Relaxed structures: Fm-3m LiI(100) on P-3m1 Ba5Ta4O15(0001)

5 cells of LiI(100) on 3 of Ba5Ta4O15(0001), with [001] along [11-20]; the film is strained by +0.6% and −3.2% in the plane and +1.1% along its normal. The learned potential PET-MAD placed the film on the substrate, for up to three pairs of terminations. DFT then relaxed up to 6 Å on each side of the interface, with the rest of the substrate held and the rest of the film rigid, and the same atoms of each slab alone.

The interface (30 Ba, 35 I, 35 Li, 90 O and 24 Ta atoms), relaxed in r2SCAN+rVV10:
214
Lattice="5.779 0 0 -2.8895 15.0143 0 0 0 56" pbc="T T F"
Ba 0.001 3.341 6.511
Ba 2.891 8.345 6.511
Ba 0.001 13.35 6.511
O 1.406 0.821 6.823
O 4.361 0.809 6.827
O 2.891 3.374 6.83
O 1.471 5.813 6.827
O 4.295 5.826 6.823
O 0.001 8.378 6.83
O -1.418 10.818 6.827
O 1.406 10.831 6.823
O 2.891 13.383 6.83
Ta 5.777 0.002 7.673
Ta 2.888 5.006 7.673
Ta -0.002 10.011 7.673
Ba 2.888 1.669 8.84
Ba -0.002 6.674 8.84
Ba 2.888 11.678 8.84
O -0.001 1.703 9.144
O 1.416 4.152 9.143
O 4.365 4.154 9.141
O 2.888 6.708 9.144
O -1.474 9.156 9.143
O 1.476 9.159 9.141
O -0.001 11.712 9.144
O -1.414 14.163 9.141
O 1.416 14.161 9.143
Ta 0 3.337 10.187
Ta 2.889 8.342 10.187
Ta 0 13.347 10.187
Ba 0 0 11.411
O 2.889 0 11.411
O 1.445 2.502 11.411
O 4.334 2.502 11.411
O 0 5.005 11.411
Ba 2.889 5.005 11.411
O -1.445 7.507 11.411
O 1.445 7.507 11.411
Ba 0 10.009 11.411
O 2.889 10.009 11.411
O -1.445 12.512 11.411
O 1.445 12.512 11.411
Ta 2.889 1.668 12.635
Ta 0 6.673 12.635
Ta 2.889 11.678 12.635
O 1.459 0.842 13.664
O 4.32 0.842 13.664
O 2.889 3.32 13.664
O 1.431 5.847 13.664
O 4.348 5.847 13.664
O 0 8.325 13.664
O -1.459 10.852 13.664
O 1.459 10.852 13.664
O 2.889 13.33 13.664
Ba 0 3.337 13.909
Ba 2.889 8.341 13.909
Ba 0 13.346 13.909
Ta 0 0 15.113
Ta 2.889 5.005 15.113
Ta 0 10.009 15.113
O 0 1.644 15.969
O 1.466 4.183 15.969
O 4.313 4.183 15.969
O 2.889 6.649 15.969
O -1.424 9.187 15.969
O 1.424 9.187 15.969
O 0 11.654 15.969
O -1.466 14.192 15.969
O 1.466 14.192 15.969
Ba 2.889 1.668 16.498
Ba 0 6.673 16.498
Ba 2.889 11.678 16.498
Ba 0 3.337 18.107
Ba 2.889 8.341 18.107
Ba 0 13.346 18.107
O 1.424 0.822 18.636
O 4.355 0.822 18.636
O 2.89 3.361 18.636
O 1.466 5.827 18.636
O 4.313 5.827 18.636
O 0 8.365 18.636
O -1.424 10.832 18.636
O 1.424 10.832 18.636
O 2.889 13.37 18.636
Ta 0 0 19.492
Ta 2.889 5.005 19.492
Ta 0 10.009 19.492
Ba 2.889 1.668 20.696
Ba 0 6.673 20.696
Ba 2.889 11.678 20.696
O 0 1.685 20.941
O 1.431 4.162 20.941
O 4.348 4.162 20.941
O 2.89 6.689 20.941
O -1.459 9.167 20.941
O 1.459 9.167 20.941
O 0 11.694 20.941
O -1.431 14.172 20.941
O 1.431 14.172 20.941
Ta 0 3.337 21.97
Ta 2.889 8.341 21.97
Ta 0 13.346 21.97
Ba 0 0 23.194
O 2.889 0 23.194
O 1.445 2.502 23.194
O 4.334 2.502 23.194
O 0 5.005 23.194
Ba 2.889 5.005 23.194
O -1.445 7.507 23.194
O 1.445 7.507 23.194
Ba 0 10.009 23.194
O 2.889 10.009 23.194
O -1.445 12.512 23.194
O 1.445 12.512 23.194
Ta 2.886 1.673 24.421
Ta 0.001 6.684 24.415
Ta 2.889 11.676 24.416
O 1.466 0.833 25.448
O 1.433 5.88 25.44
O -1.453 10.887 25.446
O 2.873 13.326 25.441
O 4.304 0.835 25.48
O 2.892 3.301 25.453
O 4.361 5.853 25.45
O -0.022 8.33 25.462
O 1.473 10.864 25.464
Ba 0.001 13.357 25.623
Ba 0 3.338 25.749
Ba 2.881 8.352 25.755
Ta 2.901 5.056 26.9
Ta -0.015 10.031 26.915
Ta 2.885 14.986 26.926
O 1.468 4.228 27.706
O -1.447 14.147 27.728
O 0.055 1.594 27.762
O 4.277 4.187 27.772
O 2.912 6.663 27.773
O 1.361 9.177 27.767
O -1.462 9.3 27.764
O 0.039 11.684 27.795
O 1.469 14.171 27.818
Ba 2.878 1.858 28.145
Ba 0.02 6.641 28.222
Ba 2.858 11.551 28.235
Li -0.017 13.37 28.668
I 1.357 4.728 31.247
I -1.483 13.476 31.178
I 4.18 1.691 31.404
I -1.436 7.617 31.378
I 1.465 10.486 31.378
Li 4.236 4.532 31.636
Li 1.19 1.201 31.764
Li 1.503 7.688 31.767
Li -1.373 10.625 31.778
Li 1.367 4.664 34.278
Li -1.488 13.579 34.251
Li 1.424 10.788 34.374
Li 4.228 1.517 34.459
I 1.349 1.642 34.459
I 4.262 4.63 34.46
I 1.414 7.622 34.517
Li 4.31 7.589 34.462
I -1.471 10.604 34.511
I 1.396 13.643 34.462
Li 1.391 1.618 37.482
I 4.28 1.618 37.482
I 1.391 4.621 37.482
Li 4.28 4.621 37.482
Li 1.391 7.624 37.482
I 4.28 7.624 37.482
Li -1.499 10.627 37.482
I 1.391 10.627 37.482
I -1.499 13.63 37.482
Li 1.391 13.63 37.482
I 1.391 1.618 40.501
Li 4.28 1.618 40.501
Li 1.391 4.621 40.501
I 4.28 4.621 40.501
I 1.391 7.624 40.501
Li 4.28 7.624 40.501
I -1.499 10.627 40.501
Li 1.391 10.627 40.501
Li -1.499 13.63 40.501
I 1.391 13.63 40.501
Li 1.391 1.618 43.521
I 4.28 1.618 43.521
I 1.391 4.621 43.521
Li 4.28 4.621 43.521
Li 1.391 7.624 43.521
I 4.28 7.624 43.521
Li -1.499 10.627 43.521
I 1.391 10.627 43.521
I -1.499 13.63 43.521
Li 1.391 13.63 43.521
I 1.402 1.619 46.463
I 4.292 4.622 46.463
I 1.402 7.625 46.463
I -1.487 10.627 46.463
I 1.402 13.63 46.463
Li 4.296 1.63 46.603
Li 1.406 4.633 46.603
Li 4.296 7.636 46.603
Li 1.406 10.639 46.603
Li -1.483 13.642 46.603
Li 1.387 1.624 49.264
Li 4.277 4.627 49.264
Li 1.387 7.63 49.264
Li -1.502 10.633 49.264
Li 1.387 13.635 49.264
I 4.277 1.618 49.551
I 1.388 4.621 49.551
I 4.277 7.624 49.551
I 1.388 10.627 49.551
I -1.502 13.63 49.551

The strained slab of Fm-3m LiI(100) alone (35 I and 35 Li atoms), relaxed in r2SCAN+rVV10:
70
Lattice="5.779 0 0 -2.8895 15.0143 0 0 0 32" pbc="T T F"
I 4.249 1.663 6.947
I 1.365 4.662 6.93
I 4.245 7.672 6.945
I 1.358 10.668 6.947
I -1.522 13.674 6.933
Li 1.356 1.679 7.239
Li 4.251 4.659 7.249
Li 1.354 7.709 7.242
Li -1.533 10.663 7.245
Li 1.363 13.699 7.251
Li 4.244 1.668 9.89
Li 1.359 4.67 9.853
Li 4.248 7.671 9.878
Li 1.359 10.678 9.885
Li -1.53 13.681 9.853
I 1.357 1.663 10.048
I 4.25 4.668 10.046
I 1.36 7.664 10.048
I -1.531 10.676 10.048
I 1.361 13.674 10.047
Li 1.358 1.662 13
I 4.247 1.662 13
I 1.358 4.665 13
Li 4.247 4.665 13
Li 1.358 7.668 13
I 4.247 7.668 13
Li -1.532 10.671 13
I 1.358 10.671 13
I -1.532 13.673 13
Li 1.358 13.673 13
I 1.358 1.662 16.02
Li 4.247 1.662 16.02
Li 1.358 4.665 16.02
I 4.247 4.665 16.02
I 1.358 7.668 16.02
Li 4.247 7.668 16.02
I -1.532 10.671 16.02
Li 1.358 10.671 16.02
Li -1.532 13.673 16.02
I 1.358 13.673 16.02
Li 1.358 1.662 19.039
I 4.247 1.662 19.039
I 1.358 4.665 19.039
Li 4.247 4.665 19.039
Li 1.358 7.668 19.039
I 4.247 7.668 19.039
Li -1.532 10.671 19.039
I 1.358 10.671 19.039
I -1.532 13.673 19.039
Li 1.358 13.673 19.039
I 1.369 1.663 21.982
I 4.259 4.665 21.982
I 1.369 7.668 21.982
I -1.52 10.671 21.982
I 1.369 13.674 21.982
Li 4.263 1.674 22.122
Li 1.373 4.677 22.122
Li 4.263 7.68 22.122
Li 1.373 10.683 22.122
Li -1.516 13.685 22.122
Li 1.354 1.668 24.783
Li 4.244 4.67 24.783
Li 1.354 7.673 24.783
Li -1.535 10.676 24.783
Li 1.354 13.679 24.783
I 4.244 1.662 25.07
I 1.355 4.665 25.07
I 4.244 7.668 25.07
I 1.355 10.67 25.07
I -1.535 13.673 25.07
